Relaxed structures: amorphous SiO2/HfO2 with an oxide layer of 75% Ba and 25% P

Each slab has the added oxide between SiO2 below and HfO2 above. Learned potentials melted, quenched and relaxed it. DFT then relaxed only its middle, for up to 12 steps.

A slab (Ba6Hf24O107P2Si24), relaxed in r2SCAN:
163
Lattice="10.5 0 0 0 10.5 0 0 0 30" pbc="T T F"
O 3.771 7.743 5.318
O 9.585 5.311 5.421
O 9.465 2.635 5.544
O 9.933 0.17 5.596
O 1.26 6.575 5.595
O 5.697 9.625 5.598
O 1.648 9.165 5.696
O 7.476 1.032 5.959
Si 2.315 7.725 6.014
O 9.752 8.157 5.974
O 6.062 6.858 6.089
Si 5.131 8.196 6.105
Si 10.224 6.617 6.159
Si 9.016 1.282 6.312
O 4.958 1.707 6.295
Si 9.757 3.975 6.349
Si 0.182 9.459 6.312
Si 6.038 0.501 6.421
O 5.662 4.224 6.663
O 0.708 3.971 7.066
Si 4.71 3.021 7.233
O 3.136 3.356 7.261
Si 5.891 5.716 7.263
O 8.655 4.036 7.538
O 2.402 7.455 7.624
O 9.818 6.382 7.731
O 4.741 8.423 7.676
O 9.345 1.273 7.933
O 0.458 9.829 7.888
O 6.136 0.165 7.981
Si 1.774 3.389 8.132
O 4.539 5.926 8.155
O 7.151 5.95 8.252
Si 8.667 5.42 8.372
Si 3.788 7.325 8.431
O 1.317 1.88 8.562
Si 0.189 0.711 8.721
O 5.104 2.772 8.777
O 1.661 4.521 9.302
Si 5.76 10.456 9.547
O 9.431 4.809 9.737
O 4.205 10.086 9.869
O 3.536 7.542 9.986
O 6.687 9.265 10.124
O 10.418 0.517 10.289
Si 5.186 2.788 10.39
Si 0.451 4.662 10.4
O 5.944 1.301 10.551
O 1.836 9.368 10.73
O 8.682 7.606 10.753
Si 3.405 8.964 10.77
O 6.281 6.68 10.932
O 3.673 2.782 11.026
O 6.098 3.978 11.036
Si 7.133 8.076 11.156
O 0.361 6.005 11.325
O 0.932 3.453 11.399
Si 0.93 10.482 11.445
Si 9.373 6.544 11.778
Si 6.552 5.356 11.888
Si 2.317 2.745 12.022
O 1.859 1.157 12.073
O 8.224 5.42 12.154
O 3.935 8.796 12.244
O 0.014 9.883 12.629
O 7.037 8.598 12.66
Ba 5.466 0.092 13.049
O 9.71 7.319 13.159
O 5.827 5.514 13.284
O 2.687 3.293 13.458
Ba 3.431 6.62 13.574
Si 0.001 8.643 13.741
O 1.467 8.237 14.21
Ba 9.599 1.422 14.734
O 7.122 1.364 14.836
Ba 7.541 7.25 14.848
O 9.592 9.191 14.943
O 4.733 1.05 15.353
O 0.343 3.893 15.546
O 4.793 7.827 15.636
P 6.079 1.421 15.946
Ba 2.883 2.761 15.976
O 5.936 2.857 16.545
O 8.514 4.075 16.457
P 9.998 4.546 16.609
O 9.942 6.105 16.728
Ba 1.045 8.845 16.694
O 6.162 5.961 16.809
Si 4.763 6.823 16.841
O 3.417 5.84 16.872
O 10.097 0.664 17.038
O 6.512 0.499 17.112
O 2.708 0.273 17.314
Hf 6.777 4.324 17.674
O 0.078 4.23 18.037
O 4.596 7.321 18.487
O 4.881 4.428 18.712
O 8.656 7.635 18.671
O 8.074 2.329 18.822
Hf 9.993 0.97 18.883
O 1.313 2.029 18.941
Hf 3.219 5.787 18.913
O 1.382 6.896 18.893
O 8.097 5.019 19.011
Hf 9.854 6.056 18.981
Hf 2.837 0.635 19.146
Hf 6.676 0.782 19.13
O 4.72 1.589 19.051
O 0.81 9.914 19.464
O 8.505 10.313 19.675
O 6.198 9.445 19.778
O 2.826 4.336 20.196
O 3.228 9.428 20.221
Hf 8.111 8.445 20.319
Hf 4.767 3.166 20.402
Hf 4.855 8.165 20.405
Hf 1.435 8.29 20.42
Hf 1.146 3.254 20.516
Hf 8.239 3.526 20.5
O 10.122 4.636 20.559
O 6.426 4.211 20.778
O 3.142 6.952 20.807
O 10.032 7.417 20.82
O 6.501 1.739 20.919
O 9.969 2.006 20.873
O 6.559 7.196 20.932
O 2.955 1.913 20.966
O 1.271 3.048 22.547
O 4.777 3.047 22.54
O 8.275 3.049 22.543
O 1.276 8.299 22.557
O 4.778 8.3 22.557
O 8.28 8.302 22.558
O 1.276 0.521 22.744
O 4.776 0.52 22.743
O 1.278 5.773 22.744
O 4.777 5.774 22.74
O 8.277 5.776 22.745
O 8.276 0.521 22.751
Hf 3.026 1.638 23.027
Hf 6.526 1.636 23.028
Hf 10.025 1.639 23.032
Hf 3.028 6.89 23.038
Hf 6.527 6.891 23.037
Hf 10.027 6.892 23.039
Hf 1.276 4.302 24.131
Hf 4.776 4.301 24.125
Hf 8.274 4.3 24.129
Hf 1.276 9.555 24.139
Hf 4.775 9.555 24.14
Hf 8.276 9.553 24.143
O 3.027 3.009 24.496
O 6.525 3.007 24.497
O 10.023 3.008 24.504
O 3.026 8.261 24.511
O 6.528 8.259 24.512
O 10.029 8.261 24.514
O 3.026 0.205 24.561
O 6.523 0.202 24.564
O 10.027 0.204 24.565
O 3.028 5.449 24.558
O 6.524 5.448 24.558
O 10.026 5.449 24.558

A slab (Ba6Hf24O107P2Si24), relaxed in r2SCAN:
163
Lattice="10.5 0 0 0 10.5 0 0 0 30" pbc="T T F"
O 0.125 0.099 5.308
O 0.422 7.996 5.365
O 2.744 9.601 5.514
O 8.546 9.056 5.611
O 8.246 1.367 5.732
Si 1.164 9.407 5.773
O 7.656 3.997 5.916
O 8.871 6.288 5.875
Si 9.131 0.048 6.014
Si 9.46 7.758 6.095
O 4.395 0.877 6.464
O 6.388 6.367 6.451
O 4.925 8.612 6.529
Si 7.792 2.586 6.721
Si 7.702 5.45 6.651
Si 3.871 9.848 6.699
O 3.899 6.18 7.172
Si 5.206 7.167 7.212
O 3.931 3.467 7.276
O 6.352 2.299 7.375
O 1.158 9.436 7.385
Si 4.771 2.083 7.507
O 9.299 10.493 7.644
O 9.624 7.905 7.73
O 8.867 2.793 7.933
Si 3.706 4.853 8.107
Si 10.282 9.322 8.191
O 7.91 5.144 8.256
O 3.472 9.816 8.287
O 2.251 5.004 8.806
O 5.641 7.363 8.777
O 4.45 1.598 9.021
Si 8.786 3.986 9.044
O 4.9 4.884 9.22
O 10.249 4.553 9.404
Si 3.373 0.437 9.505
O 1.892 1.12 9.646
O 10.388 9.387 9.764
Si 5.486 6.219 9.936
Si 1.22 4.791 10.025
O 8.141 3.254 10.325
O 6.911 5.918 10.617
Ba 6.888 0.181 10.766
O 1.748 3.503 10.857
Si 1.376 1.924 10.981
O 1.238 6.019 11.039
O 4.412 6.703 11.043
O 9.126 7.373 10.952
O 3.877 10.477 10.97
O 10.269 1.907 11.207
Si 9.948 8.793 11.22
Si 7.741 6.894 11.618
Si 8.854 2.609 11.694
O 6.784 8.195 11.82
O 0.871 8.434 11.948
O 9.129 9.792 12.085
O 2.142 1.331 12.263
O 7.847 1.632 12.382
Si 1.132 6.902 12.42
Si 3.768 0.49 12.645
O 9.152 3.919 12.624
Si 4.11 6.373 12.598
O 4.628 1.994 12.701
O 4.14 4.746 12.795
O 5.331 9.999 12.858
O 7.84 6.123 13.033
O 2.644 6.849 13.048
O 6.513 3.857 13.159
Si 6.068 8.595 13.268
Si 4.978 3.441 13.363
Si 7.926 4.554 13.505
O 0.155 6.362 13.525
O 5.077 7.274 13.552
O 3.177 10.378 14.017
Ba 0.447 0.04 14.11
Ba 1.43 4.195 14.147
O 7.062 8.79 14.472
O 10.357 2.393 14.94
O 4.602 3.333 14.929
O 8.216 4.512 15.058
Ba 6.161 0.688 15.228
Ba 9.036 7.156 15.577
Ba 3.518 8.258 15.998
O 0.726 8.812 16.121
O 2.882 5.367 16.154
Hf 9.334 3.287 16.303
O 0.045 5.016 16.385
O 7.879 1.905 16.602
Hf 4.485 4.277 16.706
O 6.058 5.59 17.098
O 5.687 9.454 17.066
O 0.616 2.797 17.575
O 5.44 2.821 17.62
Hf 1.418 5.126 17.802
O 9.575 7.522 18.142
Hf 0.754 8.792 18.057
O 0.074 0.372 18.179
O 8.441 3.69 18.349
O 3.164 4.073 18.308
O 2.782 9.246 18.349
Hf 7.105 2.126 18.44
O 4.51 6.888 18.406
O 1.767 6.995 18.45
O 2.343 1.298 18.541
P 0.886 1.65 18.541
P 5.866 6.188 18.516
O 7.955 0.236 18.61
O 6.931 7.238 18.878
Hf 6.309 9.485 18.859
O 5.491 0.836 19.323
O 0.4 4.836 19.488
O 5.721 5.032 19.539
Hf 3.611 0.306 19.923
O 0.205 1.981 19.927
Hf 3.229 7.682 19.861
Hf 8.898 7.481 19.993
O 10.312 9.042 20.042
Hf 9.282 0.258 20.111
Hf 9.339 3.936 20.129
Hf 3.95 4.034 20.146
O 4.807 8.984 20.055
O 8.064 2.144 20.488
O 3.186 2.24 20.638
O 8.326 5.624 20.59
O 2.959 5.67 20.577
O 7.829 9.145 20.557
O 2.406 9.299 20.727
O 3.95 0.42 22.235
O 9.202 0.421 22.247
O 3.95 3.927 22.24
O 9.201 3.923 22.248
O 3.95 7.419 22.237
O 9.203 7.418 22.247
O 1.423 0.42 22.433
O 6.675 0.421 22.437
O 1.421 3.923 22.427
O 6.676 3.922 22.437
O 1.42 7.417 22.433
O 6.674 7.421 22.439
Hf 2.539 2.172 22.715
Hf 7.792 2.171 22.727
Hf 2.541 5.671 22.72
Hf 7.792 5.673 22.731
Hf 2.538 9.169 22.717
Hf 7.79 9.171 22.729
Hf 5.2 0.42 23.822
Hf 10.458 0.419 23.828
Hf 5.204 3.921 23.825
Hf 10.458 3.92 23.829
Hf 5.2 7.42 23.826
Hf 10.455 7.418 23.831
O 1.105 2.173 24.244
O 3.908 2.172 24.189
O 6.349 2.171 24.249
O 9.162 2.171 24.202
O 3.906 5.68 24.198
O 9.16 5.677 24.208
O 3.907 9.172 24.19
O 9.163 9.172 24.2
O 1.104 5.666 24.251
O 6.348 5.669 24.253
O 1.105 9.168 24.25
O 6.349 9.171 24.253

A slab (Ba6Hf24O107P2Si24), relaxed in r2SCAN:
163
Lattice="10.5 0 0 0 10.5 0 0 0 29" pbc="T T F"
O 7.008 1.477 5.013
O 7.602 4.289 5.046
O 7.91 9.407 5.099
O 3.692 1.853 5.214
O 3.615 4.779 5.314
O 8.846 6.849 5.272
O 2.352 7.379 5.389
O 5.194 10.15 5.418
O 0.074 8.82 5.622
O 2.514 9.981 5.716
Si 6.789 10.482 5.658
Si 7.038 2.917 5.783
Si 9.007 8.393 5.825
Si 7.943 5.652 5.919
Si 3.836 0.393 5.968
Si 3.943 3.288 5.968
Si 2.973 6.073 6.136
Si 1.629 8.667 6.11
O 6.534 6.389 6.231
O 5.534 3.272 6.324
O 8.116 2.613 6.949
O 1.665 5.462 6.888
O 4.109 6.675 7.143
O 2.869 3.189 7.198
O 8.678 5.124 7.283
O 6.96 10.434 7.279
O 8.649 8.45 7.423
O 0.127 3.354 7.502
O 3.984 0.674 7.573
Si 5.672 6.67 7.562
Si 1.584 4.051 7.666
O 1.655 8.47 7.736
Si 9.042 3.619 7.797
Si 7.398 9.168 8.199
O 6.181 8.06 8.258
O 5.913 5.393 8.53
O 2.303 6.443 8.96
Si 3.673 0.305 9.101
Si 2.168 8.022 9.238
O 1.856 3.998 9.348
O 8.866 3.66 9.366
O 3.15 9.311 9.423
O 2.498 1.35 9.493
Ba 0.069 0.048 9.732
O 7.754 9.62 9.693
O 4.988 0.379 10.027
O 4.085 4.632 10.148
Si 5.662 4.959 10.087
O 6.456 3.607 10.348
Si 2.807 5.607 10.254
O 8.079 1.523 10.374
Si 1.935 2.629 10.376
O 1.1 8.119 10.487
Si 8.003 3.134 10.653
O 3.615 7.017 10.757
O 0.5 2.247 10.869
Si 7.913 0.08 11.083
O 5.963 6.127 11.226
O 1.658 5.622 11.404
Si 5.098 10.297 11.546
O 2.985 2.856 11.576
Si 4.797 7.137 11.838
O 5.158 8.707 11.792
O 9.229 10.073 11.767
Si 1.04 7.118 11.895
O 6.598 0.18 12.036
O 8.418 3.669 12.059
O 3.963 0.493 12.455
O 10.123 6.9 12.493
Si 3.645 2.102 12.876
O 2.081 7.809 12.971
Ba 0.215 3.961 13.159
O 4.396 6.647 13.32
O 4.977 2.676 13.452
O 2.293 2.04 13.851
Ba 6.797 4.487 14.004
Si 2.938 6.981 14.167
Ba 9.869 9.001 14.19
O 2.138 5.672 14.567
Ba 5.866 0.183 14.827
O 8.37 0.529 14.835
O 8.099 7.079 14.936
O 8.982 3.571 14.992
O 1.93 10.441 15.113
P 2.192 1.446 15.348
O 3.363 7.993 15.368
O 0.893 2.051 15.918
O 3.517 1.715 15.996
Hf 8.699 1.979 16.068
O 6.691 2.114 16.324
P 7.582 7.101 16.345
O 0.639 8.061 16.312
O 6.695 5.834 16.572
O 6.767 8.409 16.613
Ba 0.612 5.394 16.719
Hf 2.155 9.047 16.659
O 8.721 7.035 17.412
O 9.478 0.619 17.662
O 9.527 3.323 17.762
O 4.536 10.487 17.765
O 1.809 0.288 17.863
O 1.767 3.474 17.924
O 4.484 3.728 17.892
Hf 5.546 1.924 17.961
Hf 0.641 1.897 18.231
O 4.998 7.109 18.247
Hf 5.848 5.179 18.373
Hf 5.851 9.035 18.41
O 2.504 8.578 18.644
O 6.858 0.444 18.7
O 6.831 3.29 18.82
O 2.227 5.601 19.181
Hf 3.149 0.173 19.415
Hf 3.039 3.698 19.398
O 7.471 5.633 19.43
O 7.488 8.642 19.445
Hf 8.694 10.495 19.392
Hf 8.652 3.804 19.47
Hf 3.418 7.071 19.535
Hf 8.879 7.151 19.49
O 4.483 1.805 19.795
O 1.949 1.85 19.843
O 9.642 1.873 19.941
O 9.921 5.407 19.919
O 9.942 8.889 19.921
O 4.629 5.281 20.013
O 4.586 9.028 20.021
O 3.402 0.144 21.606
O 8.652 0.127 21.606
O 3.402 3.638 21.6
O 8.652 3.627 21.6
O 3.401 7.146 21.603
O 8.652 7.13 21.604
O 0.681 0.137 21.802
O 5.931 0.135 21.799
O 0.681 3.635 21.802
O 5.931 3.635 21.796
O 0.679 7.139 21.803
O 5.931 7.138 21.798
Hf 4.816 1.885 22.085
Hf 10.067 1.884 22.087
Hf 4.819 5.386 22.081
Hf 10.069 5.384 22.087
Hf 4.814 8.887 22.088
Hf 10.065 8.887 22.09
Hf 2.152 0.14 23.193
Hf 7.4 0.13 23.19
Hf 2.156 3.637 23.188
Hf 7.404 3.63 23.186
Hf 2.154 7.14 23.19
Hf 7.402 7.13 23.189
O 1.006 1.889 23.618
O 3.449 1.893 23.561
O 6.255 1.883 23.613
O 8.696 1.878 23.558
O 1.011 5.389 23.613
O 3.452 5.39 23.554
O 6.258 5.383 23.61
O 8.701 5.374 23.559
O 1.004 8.892 23.619
O 3.447 8.891 23.563
O 6.254 8.883 23.616
O 8.696 8.875 23.564

A slab (Ba6Hf24O107P2Si24), relaxed in r2SCAN:
163
Lattice="10.5 0 0 0 10.5 0 0 0 30" pbc="T T F"
O 0.666 5.363 5.342
O 9.705 2.914 5.424
O 2.442 7.147 5.712
O 4.953 0.424 5.783
O 10.183 0.298 5.851
O 7.594 1.298 5.862
O 0.193 8.203 5.948
O 2.316 9.972 5.949
Si 9.18 1.547 6.201
Si 10.303 4.247 6.158
O 4.221 5.457 6.19
Si 0.956 6.766 6.165
O 5.508 2.968 6.318
O 4.506 8.368 6.41
Si 0.749 9.684 6.414
Si 6.073 1.426 6.465
O 6.653 5.391 6.455
Si 3.874 9.891 6.485
O 9.153 5.271 6.616
Si 3.725 6.947 6.648
Si 5.353 4.503 6.835
O 0.578 3.699 7.479
Si 7.882 5.614 7.461
O 9.308 1.839 7.799
O 0.909 6.389 7.765
O 6.154 0.969 8.03
O 0.769 9.697 8.047
O 3.804 10.355 8.049
O 7.91 7.113 8.111
O 3.369 6.848 8.244
O 5.13 4.514 8.456
Si 10.492 2.656 8.574
O 7.689 4.542 8.682
Si 4.909 0.551 8.999
O 1.204 1.643 8.952
Si 2.011 6.292 8.95
O 5.818 8.56 9.083
Si 1.032 0.072 9.357
Si 7.045 7.67 9.354
Si 6.333 4.764 9.529
O 4.326 2.02 9.62
O 2.038 4.832 9.664
O 9.843 3.3 9.935
O 6.414 6.267 10.115
O 1.532 7.334 10.074
O 2.25 10.129 10.341
O 10.189 10.396 10.263
O 8.168 8.195 10.431
O 5.24 10.447 10.506
O 6.104 3.74 10.726
Si 4.78 2.832 10.95
Si 2.136 4.399 11.22
O 3.598 3.826 11.496
Si 9.911 3.15 11.557
Si 1.243 7.197 11.646
Si 10.011 0.211 11.834
O 1.021 3.396 11.816
Ba 4.996 7.764 11.785
Si 8.751 8.057 11.91
O 9.415 1.685 12.022
O 10.181 7.253 11.965
Si 2.255 9.945 11.967
Si 5.187 0.321 12.111
O 1.949 5.786 12.105
O 5.194 1.932 12.223
O 2.158 8.343 12.313
O 0.971 0.215 12.539
O 9.048 4.159 12.494
O 9.084 9.561 12.493
O 3.653 10.373 12.58
O 7.653 7.297 12.784
O 6.179 9.951 12.956
P 8.697 4.135 14.105
O 5.451 6.794 14.112
O 7.48 5.122 14.217
Si 7.049 6.74 14.242
O 8.223 2.785 14.535
Ba 2.088 4.844 14.75
O 9.904 4.739 14.796
O 1.12 8.863 14.933
Ba 8.015 10.286 15.071
O 7.719 7.576 15.407
O 0.827 0.943 15.485
O 3.214 2.911 15.673
P 0.963 9.958 15.941
Ba 4.323 8.059 16.277
Ba 5.716 2.594 16.488
O 6.082 10.486 16.668
O 2.586 5.984 16.822
O 10.161 9.684 16.771
O 2.313 10.094 16.784
Hf 2.134 1.898 16.909
Ba 9.726 6.748 16.974
O 3.685 1.45 18.125
O 1.454 3.393 18.1
O 7.415 3.558 18.335
O 5.155 6.665 18.312
O 8.178 0.929 18.434
O 0.929 0.962 18.533
O 8.065 8.903 18.505
O 4.476 4.023 18.609
Hf 2.554 5.088 18.572
O 4.465 9.266 18.638
Hf 6.439 10.213 18.58
O 1.07 8.895 18.771
O 8.07 6.167 18.855
Hf 9.777 10.158 18.928
O 0.712 6.002 19.019
Hf 2.677 10.234 19.018
Hf 6.307 5.117 19.092
O 5.987 1.305 19.723
Hf 7.978 2.424 19.91
Hf 4.306 2.485 20.022
O 2.987 6.461 20.025
Hf 4.617 7.672 20.039
Hf 0.873 2.413 20.086
Hf 7.855 7.64 20.127
Hf 1.19 7.506 20.162
O 9.75 1.026 20.39
O 2.71 1.16 20.436
O 9.697 3.562 20.458
O 2.587 3.721 20.5
O 9.724 8.603 20.494
O 6.3 9.005 20.462
O 6.223 3.677 20.602
O 6.19 6.438 20.634
O 2.813 8.896 20.601
O 0.967 2.496 22.22
O 4.47 2.494 22.215
O 7.969 2.498 22.215
O 0.976 7.747 22.202
O 4.47 7.745 22.213
O 7.97 7.747 22.206
O 0.976 5.022 22.404
O 4.473 5.021 22.405
O 7.973 5.025 22.403
O 0.974 10.276 22.399
O 4.475 10.273 22.412
O 7.972 10.275 22.406
Hf 2.724 3.906 22.699
Hf 6.223 3.908 22.694
Hf 9.722 3.91 22.7
Hf 2.722 9.159 22.691
Hf 6.223 9.159 22.696
Hf 9.723 9.162 22.685
Hf 0.972 1.241 23.8
Hf 4.474 1.244 23.801
Hf 7.973 1.246 23.799
Hf 0.976 6.498 23.788
Hf 4.474 6.492 23.796
Hf 7.974 6.497 23.791
O 2.719 0.096 24.219
O 6.226 0.096 24.227
O 9.725 0.098 24.216
O 2.723 2.538 24.175
O 6.221 2.539 24.17
O 9.716 2.542 24.177
O 2.725 5.348 24.22
O 6.224 5.346 24.219
O 9.725 5.353 24.218
O 2.717 7.79 24.166
O 6.226 7.787 24.168
O 9.724 7.793 24.156

A slab (Ba6Hf24O107P2Si24), relaxed in r2SCAN:
163
Lattice="10.5 0 0 0 10.5 0 0 0 30" pbc="T T F"
O 9.567 7.525 5.18
O 6.724 8.22 5.159
O 1.742 6.793 5.636
O 4.538 7.1 5.679
Si 8.147 7.855 5.948
Si 5.357 8.448 6.097
Si 0.199 6.823 6.158
O 7.968 3.675 6.328
O 10.166 5.298 6.408
Si 3.17 6.574 6.408
O 4.016 9.436 6.439
O 6.979 1.038 6.621
O 5.403 3.307 6.609
O 3.407 5.007 6.66
O 8.493 9.266 6.73
O 7.877 6.436 6.793
Si 6.842 2.643 6.956
Si 8.683 5.002 7.014
Si 7.304 10.127 7.442
O 6.141 8.973 7.454
Si 4.506 4.257 7.575
O 0.11 7.643 7.56
O 3.148 7.397 7.813
Si 3.329 9.028 7.887
O 1.824 9.548 8.137
O 5.345 5.358 8.489
O 6.963 2.756 8.566
O 3.683 3.305 8.586
O 8.854 4.557 8.587
Si 0.592 8.653 8.724
O 7.638 0.006 8.968
Ba 1.157 3.102 8.955
O 9.391 1.949 9.214
O 4.172 9.455 9.203
O 10.077 9.801 9.207
Si 8.264 3.234 9.424
O 2.278 1.009 9.609
Si 9.041 0.385 9.747
O 1.134 7.656 9.859
Si 4.985 5.645 10.059
O 3.472 6.22 10.15
Si 3.501 0.198 10.181
Si 4.179 2.911 10.189
O 4.699 1.379 10.347
O 5.163 4.109 10.615
O 6.041 6.652 10.63
Si 2.082 6.745 10.812
O 2.802 3.231 10.938
O 8.082 3.52 10.957
O 1.291 5.344 11.101
O 9.049 0.469 11.351
O 3.277 10.051 11.682
O 8.104 7.609 11.925
Si 2.162 4.27 12.051
Si 6.77 6.812 12.104
O 2.303 7.647 12.107
O 0.667 9.689 12.297
O 0.968 3.259 12.519
Si 7.414 3.681 12.52
O 6.93 5.247 12.647
Si 2.199 9.192 12.592
Ba 6.328 0.012 12.764
Si 9.866 0.062 12.782
O 6.25 2.648 12.782
O 3.178 4.918 13.005
O 5.658 7.611 13.011
O 10.483 1.348 13.579
O 8.617 3.414 13.573
O 8.815 9.92 13.753
P 0.982 2.5 13.895
Ba 9.588 7.293 13.949
O 2.475 9.168 14.171
O 2.3 2.018 14.361
Ba 4.934 4.374 14.745
Si 5.598 7.881 14.684
O 0.338 3.505 14.845
O 5.845 9.441 14.914
Si 9.188 3.795 15.093
O 1.443 6.768 15.09
O 4.1 7.322 15.104
O 6.662 6.833 15.248
O 8.814 5.312 15.316
Si 2.584 7.895 15.296
O 8.876 2.823 16.305
O 5.956 2.193 16.358
Ba 7.923 0.308 16.534
O 9.419 7.533 16.626
O 2.215 8.434 16.761
O 6.486 4.58 16.867
Hf 7.737 6.335 16.989
Hf 0.634 6.795 17.149
Ba 2.475 0.622 17.169
O 0.235 4.912 17.3
P 6.192 3.19 17.504
O 6.868 7.87 17.851
O 0.187 1.701 18.038
O 4.84 3.351 18.237
Hf 9.664 3.457 18.323
O 7.329 2.745 18.459
O 8.342 5.287 18.653
O 7.678 0.097 19.003
O 1.138 10.023 18.985
O 0.655 6.999 19.137
O 4.335 5.804 19.429
O 0.79 3.665 19.58
Hf 6.991 8.779 19.619
O 4.646 9.076 19.581
O 2.873 1.591 19.693
Hf 0.661 1.338 19.984
O 8.668 7.806 20.115
O 9.267 2.272 20.183
Hf 4.548 3.938 20.196
O 5.544 2.047 20.448
Hf 0.881 8.755 20.403
Hf 7.48 1.401 20.475
Hf 1.079 5.441 20.487
Hf 4.251 0.379 20.562
Hf 7.911 5.999 20.552
Hf 4.268 7.303 20.633
O 6.283 7.297 20.839
O 2.292 7.253 20.899
O 6.263 4.623 21.005
O 10.045 10.175 21.009
O 2.783 4.481 21.092
O 9.677 5.129 21.087
O 2.572 9.876 21.137
O 6.307 10.199 21.104
O 0.926 0.837 22.685
O 4.437 0.838 22.682
O 7.931 0.844 22.682
O 0.934 6.087 22.677
O 4.429 6.089 22.679
O 7.93 6.092 22.676
O 0.931 3.557 22.873
O 4.43 3.559 22.869
O 7.93 3.564 22.877
O 0.929 8.809 22.874
O 4.43 8.811 22.878
O 7.929 8.815 22.873
Hf 2.681 4.675 23.16
Hf 6.179 4.678 23.159
Hf 9.682 4.676 23.16
Hf 2.679 9.924 23.165
Hf 6.18 9.93 23.167
Hf 9.679 9.929 23.166
Hf 0.93 2.09 24.267
Hf 4.431 2.092 24.264
Hf 7.93 2.091 24.268
Hf 0.929 7.337 24.263
Hf 4.429 7.338 24.266
Hf 7.929 7.342 24.261
O 2.682 0.795 24.634
O 6.184 0.797 24.642
O 9.677 0.796 24.643
O 2.68 6.043 24.635
O 6.179 6.046 24.634
O 9.682 6.045 24.631
O 2.681 3.237 24.69
O 6.178 3.24 24.689
O 9.681 3.239 24.691
O 2.677 8.485 24.693
O 6.18 8.488 24.692
O 9.678 8.487 24.69

A slab (Ba6Hf24O107P2Si24), relaxed in r2SCAN:
163
Lattice="10.5 0 0 0 10.5 0 0 0 30" pbc="T T F"
O 8.241 4.316 5.25
O 5.349 4.508 5.382
O 0.232 5.026 5.369
O 10.277 2.437 5.771
O 2.716 5.594 5.783
O 0.695 7.567 5.839
Si 9.689 3.949 5.955
O 0.072 10.287 6.018
Si 6.854 4.629 6.064
O 8.18 1.117 6.211
Si 1.188 6.043 6.187
O 2.595 9.152 6.198
Si 3.985 4.705 6.308
O 5.634 1.477 6.431
O 3.477 3.138 6.546
Si 0.996 9.025 6.506
Si 9.772 1.103 6.57
O 6.851 6.189 6.574
O 5.046 8.304 7.011
Si 7.044 1.832 7.126
Si 4.295 1.884 7.244
O 6.988 3.467 7.216
Si 3.743 9.258 7.347
Si 5.669 6.847 7.514
O 3.729 0.395 7.561
O 9.613 4.097 7.582
O 4.532 5.652 7.558
O 0.929 5.877 7.798
O 0.747 9.041 8.117
O 9.845 1.242 8.221
O 7.288 1.22 8.622
O 4.702 2.615 8.628
Si 10.188 5.199 8.621
O 3.22 8.6 8.741
O 8.946 6.193 8.905
O 6.398 7.083 8.939
Si 1.769 9.108 9.324
O 1.527 0.17 9.741
Si 10.499 0.844 9.671
Si 7.722 6.666 9.826
O 0.326 4.642 9.975
Si 4.101 2.528 10.181
Ba 6.383 10.222 10.218
O 2.615 3.201 10.299
O 9.531 10.213 10.312
O 1.371 8.008 10.411
O 0.203 2.155 10.64
O 7.17 5.42 10.667
O 8.242 7.946 10.689
Si 1.097 3.5 10.808
O 5.191 3.442 10.926
O 4.039 1.049 10.962
Si 9.043 9.187 11.504
Si 6.241 4.483 11.589
Si 1.372 8.305 11.998
O 7.424 3.451 12.182
O 1.227 4.195 12.308
O 2.512 9.418 12.257
O 7.934 9.932 12.322
Si 3.708 0.118 12.439
O 10.352 8.732 12.369
O 5.419 5.305 12.659
O 1.666 6.857 12.692
O 5.048 9.775 12.723
O 9.71 5.804 13.109
Si 0.802 5.545 13.157
O 3.255 1.075 13.606
P 7.476 3.177 13.711
Ba 3.712 3.593 14.007
Ba 5.231 7.36 13.954
O 8.641 2.326 14.148
O 6.174 2.587 14.187
O 7.645 4.623 14.344
Si 8.602 5.998 14.323
O 7.724 7.29 14.252
Ba 7.178 0.01 14.65
O 1.284 5.32 14.694
O 9.44 5.712 15.709
O 3.969 5.731 15.784
O 2.841 2.649 16.098
Si 0.535 5.707 16.125
Ba 3.309 0.096 16.252
Ba 8.478 3.341 16.704
O 5.786 0.611 16.807
O 0.879 7.075 16.838
O 0.704 1.376 16.946
O 0.69 4.211 16.936
Si 1.589 2.747 17.019
O 5.894 4.629 16.976
P 4.896 5.816 16.97
O 5.532 7.235 16.974
O 4.279 5.678 18.434
O 1.813 9.498 18.538
O 7.127 2.528 18.635
O 1.93 2.797 18.622
O 7.107 9.417 18.654
O 4.527 9.51 18.727
O 9.816 9.495 18.704
Hf 5.883 0.712 18.776
O 4.601 2.446 18.834
O 9.692 5.853 18.785
Hf 0.504 0.631 18.946
O 9.843 2.552 18.878
O 1.721 5.934 18.941
Hf 0.643 7.714 18.915
O 6.84 5.997 18.984
Hf 5.938 7.858 19.048
Hf 5.883 4.125 19.116
Hf 0.564 4.322 19.315
Hf 3.187 9.538 20.224
O 2.032 0.798 20.296
Hf 8.425 2.424 20.333
Hf 3.259 2.468 20.315
Hf 3.162 5.979 20.325
Hf 8.385 6.005 20.325
Hf 8.467 9.481 20.259
O 7.321 0.713 20.389
O 2.079 7.806 20.431
O 7.32 4.15 20.566
O 4.598 7.63 20.619
O 9.873 7.709 20.648
O 7.328 7.807 20.587
O 4.545 0.713 20.736
O 9.855 0.698 20.712
O 2.063 4.194 20.701
O 4.588 4.305 20.708
O 9.797 4.257 20.841
O 3.45 2.481 22.411
O 8.7 2.475 22.412
O 3.449 5.976 22.411
O 8.699 5.979 22.411
O 3.448 9.475 22.41
O 8.698 9.477 22.412
O 0.73 2.476 22.607
O 5.978 2.476 22.609
O 0.728 5.972 22.608
O 5.978 5.978 22.606
O 0.726 9.475 22.608
O 5.979 9.477 22.608
Hf 4.866 0.726 22.892
Hf 10.114 0.726 22.893
Hf 4.864 4.227 22.894
Hf 10.114 4.224 22.894
Hf 4.864 7.727 22.893
Hf 10.113 7.723 22.893
Hf 2.202 2.475 23.997
Hf 7.452 2.476 23.998
Hf 2.201 5.973 23.997
Hf 7.45 5.976 23.996
Hf 2.2 9.474 23.994
Hf 7.452 9.476 23.998
O 1.057 0.726 24.42
O 3.498 0.727 24.363
O 6.306 0.726 24.423
O 8.749 0.729 24.369
O 1.055 4.224 24.424
O 3.498 4.229 24.369
O 6.305 4.228 24.421
O 8.746 4.227 24.366
O 1.057 7.724 24.418
O 3.499 7.726 24.368
O 6.307 7.729 24.42
O 8.749 7.726 24.369
